Relaxed surfaces of PdF3 (P321)

Miller indices refer to the conventional cell with roughly a = 5.2 Å, c = 7.3 Å. A slab's termination, or an adsorbate's site, needn't be the most stable one. Unless it was free, the lattice is the bulk crystal's, which may come from another functional.

A (01-11) slab (54 F and 18 Pd atoms, net moment 6 μB), relaxed in r2SCAN with the first 30 atoms held:
72
Lattice="5.2135 0 0 0 17.0923 0 0 0 25.7804" pbc="T T F"
F 2.053 2.711 10.877
F 4.66 11.257 10.877
F 0.652 5.466 10.973
F 3.259 14.012 10.973
F 2.053 8.221 11.07
F 4.66 16.767 11.07
F 4.215 3.676 12.428
F 3.584 6.36 12.41
F 1.608 12.222 12.428
F 0.977 14.906 12.41
F 1.552 0.588 12.538
F 4.159 9.134 12.538
Pd 2.607 2.385 12.89
Pd 0 5.29 12.856
Pd 2.607 8.027 12.925
Pd 0 10.931 12.89
Pd 2.607 13.836 12.856
Pd 0 16.573 12.925
F 1.552 4.183 13.242
F 4.159 12.729 13.242
F 4.215 1.095 13.352
F 0.977 6.957 13.37
F 1.608 9.641 13.352
F 3.584 15.503 13.37
F 4.66 5.096 14.71
F 2.053 13.642 14.71
F 3.259 7.851 14.807
F 0.652 16.397 14.807
F 2.053 2.06 14.904
F 4.66 10.606 14.904
F 3.103 2.949 7.21
F 4.701 5.758 7.309
F 2.052 14.067 7.288
F 3.62 10.21 8.473
F 0.946 3.876 8.616
F 4.211 13.043 8.561
F 1.65 1.159 8.669
F 1.616 6.617 8.697
F 3.566 15.75 8.733
F 0.945 9.615 8.825
Pd 5.18 11.321 8.887
Pd 2.619 2.831 9.005
Pd 0.014 5.575 9.079
Pd 2.635 8.424 9.062
Pd 2.592 14.078 9.069
Pd 0.008 17.003 9.091
F 4.202 1.748 9.326
F 1.62 12.353 9.375
F 3.586 4.523 9.508
F 4.321 7.247 9.503
F 1.045 15.187 9.474
F 3.586 0.248 16.273
F 1.045 6.676 16.307
F 4.321 14.616 16.277
F 1.62 9.51 16.405
F 4.202 3.023 16.454
Pd 0.008 4.86 16.689
Pd 2.592 7.785 16.712
Pd 2.635 13.439 16.718
Pd 0.014 16.288 16.702
Pd 2.619 1.939 16.776
Pd 5.18 10.542 16.893
F 3.566 6.113 17.048
F 0.945 12.248 16.956
F 1.65 3.612 17.111
F 1.616 15.246 17.084
F 0.946 0.895 17.165
F 4.211 8.82 17.22
F 3.62 11.653 17.307
F 2.052 7.796 18.492
F 4.701 16.105 18.472
F 3.103 1.822 18.57

A (01-12) slab (36 F and 12 Pd atoms, net moment 4 μB), relaxed in r2SCAN with the first 18 atoms held:
48
Lattice="5.2135 0 0 0 11.5842 0 0 0 24.8846" pbc="T T F"
F 4.215 4.584 10.165
F 1.552 5.332 10.766
Pd 2.607 3.52 11.028
F 3.259 9.312 11.028
F 1.552 1.707 11.291
F 4.66 6.68 11.849
F 4.215 2.455 11.892
Pd 0 0.79 12.022
F 0.977 10.631 12.088
F 3.584 11.512 12.796
Pd 2.607 9.768 12.863
F 2.053 3.879 13.036
F 1.608 8.104 12.993
F 4.159 8.851 13.594
F 0.652 1.247 13.856
Pd 0 7.039 13.856
F 4.159 5.227 14.119
F 1.608 5.974 14.72
F 3.858 0.216 7.035
F 1.271 0.975 7.319
F 2.068 8.428 7.487
Pd 2.963 1.69 8.028
Pd 0.16 11.121 8.068
F 0.526 5.81 8.295
F 4.356 9.483 8.497
F 4.593 2.39 8.563
F 2.131 3.128 9.022
F 1.758 10.56 9.1
Pd 2.631 8.781 9.219
F 3.54 7.01 9.305
Pd 0.004 6.224 10.033
F 0.968 7.972 10.01
F 4.744 0.274 10.243
F 2.137 10.285 14.642
F 3.575 2.587 14.875
Pd 2.611 4.335 14.852
F 0.934 3.548 15.579
Pd 0.024 1.778 15.666
F 4.365 11.583 15.784
F 4.738 7.431 15.862
F 1.986 8.169 16.321
F 1.749 1.076 16.387
F 3.132 4.749 16.59
Pd 2.767 11.022 16.816
Pd 0.356 8.869 16.857
F 4.675 2.13 17.398
F 3.878 9.583 17.566
F 1.251 10.343 17.85

A (10-10) slab (27 F and 9 Pd atoms, net moment 1 μB), relaxed in r2SCAN with the first 12 atoms held:
36
Lattice="5.2135 0 0 0 7.2561 0 0 0 26.6949" pbc="T T F"
F 0.977 3.628 11.655
F 4.66 1.34 11.81
Pd 2.607 4.772 11.842
F 4.159 5.916 12.099
F 1.608 5.916 13.058
Pd 0 0 13.347
F 3.259 3.628 13.347
F 1.608 1.34 13.637
F 4.159 1.34 14.596
Pd 2.607 2.484 14.852
F 4.66 5.916 14.885
F 0.977 3.628 15.04
F 3.313 6.271 7.436
F 2.202 1.387 7.461
F 3.358 3.675 7.904
F 0.704 6.533 8.035
Pd 4.645 4.982 8.13
Pd 2.352 0.074 8.761
F 0.615 3.572 8.838
F 4.063 0.868 9.3
F 1.538 1.186 10.148
F 2.19 5.852 10.142
Pd 5.167 2.411 10.304
F 3.56 3.594 10.558
F 3.56 3.662 16.137
Pd 5.167 4.845 16.391
F 1.538 6.07 16.547
F 2.19 1.404 16.553
F 4.063 6.388 17.395
F 0.615 3.684 17.857
Pd 2.352 7.182 17.933
Pd 4.645 2.274 18.565
F 0.704 0.723 18.66
F 3.358 3.581 18.791
F 2.202 5.87 19.234
F 3.313 0.985 19.259

A (02-21) slab (45 F and 15 Pd atoms, net moment 4.7 μB), relaxed in r2SCAN with the first 21 atoms held:
60
Lattice="5.2135 0 0 -2.6067 15.1984 0 0 0 24.809" pbc="T T F"
F 0.652 4.806 10.663
F -1.055 14.889 10.947
Pd 2.607 13.721 11.041
F 0.977 12.573 11.202
F 2.053 7.447 11.451
F 4.215 2.707 11.619
Pd 2.607 1.341 11.741
F 1.608 15.174 11.862
F -0.554 10.434 12.03
F 3.584 5.308 12.279
Pd 0 4.16 12.44
F 1.552 2.992 12.534
F -1.954 13.075 12.818
F -1.055 7.961 13.102
Pd 2.607 6.792 13.197
F 0.977 5.644 13.358
F 2.053 0.519 13.607
F 1.608 10.977 13.774
Pd 0 9.611 13.896
F 1.608 8.246 14.018
F -0.554 3.505 14.185
F 1.183 1.927 7.091
F -0.487 5.81 7.119
F 3.819 1.288 7.486
F 2.752 8.633 7.837
Pd 2.72 2.858 7.947
Pd 0.286 0.493 8.142
F 1.701 4.588 8.148
F -0.746 14.747 8.327
F 0.462 11.582 8.56
F 4.401 3.634 8.723
Pd 0.03 5.403 8.855
F 0.872 7.143 9.04
F 1.96 14.356 9.294
F 3.638 6.286 9.51
Pd 2.587 8.149 9.603
F 2.412 2.047 9.84
F -0.943 9.315 9.76
F -1.652 12.206 10.182
F 1.607 9.857 10.297
Pd 0.006 11.015 10.27
F 0.982 13.547 14.379
Pd 2.578 12.426 14.599
F -1.083 11.288 14.702
F 2.991 6.115 14.949
F 4.327 1.013 15.234
Pd 0.04 15.058 15.352
F -1.678 13.912 15.467
F -0.635 8.681 15.717
Pd 0.049 2.508 16.115
F 1.686 1.418 16.21
F 2.033 11.824 16.259
F 3.532 3.41 16.447
F 1.787 8.831 16.649
Pd 0.468 7.558 16.843
F 0.997 4.017 17.037
F 0.565 14.472 17.037
Pd 2.702 5.073 17.069
F -0.845 6.131 17.329
F 1.718 6.51 17.962

A (02-21) slab (45 F and 15 Pd atoms, net moment 2.2 μB), relaxed in r2SCAN with the first 24 atoms held:
60
Lattice="5.2135 0 0 -2.6067 15.1984 0 0 0 24.774" pbc="T T F"
F -0.998 9.635 10.252
Pd 2.607 8.27 10.373
F -0.998 6.904 10.495
F 2.053 2.164 10.663
F -1.63 12.237 10.912
Pd 0 11.089 11.072
F 1.552 9.92 11.167
F 0.652 4.806 11.451
F -1.055 14.889 11.735
Pd 2.607 13.721 11.83
F 0.977 12.573 11.991
F 2.053 7.447 12.24
F 4.215 2.707 12.407
Pd 2.607 1.341 12.529
F 1.608 15.174 12.651
F -0.554 10.434 12.818
F 3.584 5.308 13.067
Pd 0 4.16 13.228
F 1.552 2.992 13.323
F -1.954 13.075 13.607
F -1.055 7.961 13.891
Pd 2.607 6.792 13.985
F 0.977 5.644 14.146
F 2.053 0.519 14.395
F -1.755 14.088 7.058
F 3.092 3.371 7.202
F 0.801 14.399 7.739
F -0.563 6.065 8.015
Pd 5.063 0.253 8.059
F 1.544 1.298 8.069
Pd -0.543 12.988 8.175
F -1.894 11.735 8.301
F 2.574 8.804 8.615
F 0.918 3.958 8.762
Pd 2.567 2.82 8.901
F 4.172 1.665 9.096
F 0.598 11.826 9.34
Pd -0.031 5.448 9.674
F 1.532 6.605 9.657
F 3.572 4.297 9.832
F 2.209 14.365 10.07
F 1.5 11.08 14.44
F 1.548 8.373 14.576
Pd -0.044 9.672 14.656
F -0.413 3.509 14.975
F 0.908 13.612 15.229
F -1.197 11.251 15.427
Pd 2.487 12.45 15.357
F 3.203 6.09 15.733
F 4.155 0.937 16.201
Pd -0.143 15.033 16.253
F 0.01 9.132 16.414
F -1.77 13.84 16.384
F 0.727 6.242 16.759
Pd 2.04 4.948 16.883
F 1.843 11.842 16.991
Pd -0.18 2.447 17.076
F 1.437 1.297 17.244
F 3.338 3.476 17.245
F 0.808 3.875 18.007

A (11-21) slab (45 F and 15 Pd atoms, net moment 2.1 μB), relaxed in r2SCAN with the first 24 atoms held:
60
Lattice="8.9349 0 0 4.3717 7.7923 0 0 0 26.493" pbc="T T F"
Pd 9.431 2.035 10.92
F 4.482 2.289 11.14
F 11.636 5.367 11.087
F 10.082 7.686 11.559
Pd 3.875 0.525 11.693
F 1.996 1.169 11.92
F 8.179 1.004 11.993
F 6.366 4.063 12.046
F 9.409 3.549 12.226
F 7.699 6.47 12.226
F 4.877 6.307 12.465
Pd 11.786 6.902 12.533
Pd 6.389 5.486 13.373
F 4.222 1.026 13.54
F 10.374 5.74 13.594
F 2.668 3.344 14.012
Pd 9.768 3.976 14.146
F 5.137 4.455 14.447
F 7.888 4.619 14.374
F 12.258 7.514 14.5
F 9.22 2.128 14.679
F 6.367 7 14.679
F 6.398 1.965 14.918
Pd 4.372 2.56 14.986
F 10.404 4.712 7.529
F 7.58 4.691 7.714
F 8.992 7.037 7.656
F 6.218 6.966 7.77
F 3.935 5.074 8.457
F 5.384 2.846 8.575
Pd 7.724 6.223 8.734
Pd 4.424 6.984 8.656
F 11.491 7.151 9.117
F 9.469 0.995 9.217
Pd 10.976 5.093 9.249
F 3.42 0.134 9.816
F 1.758 3.103 9.866
F 9.088 5.435 9.883
F 6.296 5.472 9.865
F 7.821 2.846 10.181
Pd 5.765 3.557 10.224
Pd 7.808 1.037 15.873
F 10.101 4.595 15.927
F 3.109 1.193 16.188
F 10.656 7.568 16.495
Pd 6.631 7.306 16.641
F 8.35 6.398 16.656
F 0.406 0.181 16.844
F 4.426 3.46 16.82
F 5.818 5.566 16.937
F 7.293 2.075 17.479
Pd 10.103 6.154 17.667
F 9.885 2.739 17.81
F 12.019 5.876 18.211
Pd 8.284 3.518 18.324
Pd 4.757 4.764 18.439
F 6.844 7.579 18.47
F 6.553 4.159 19.084
F 9.337 4.998 19.072
F 3.912 3.91 19.844
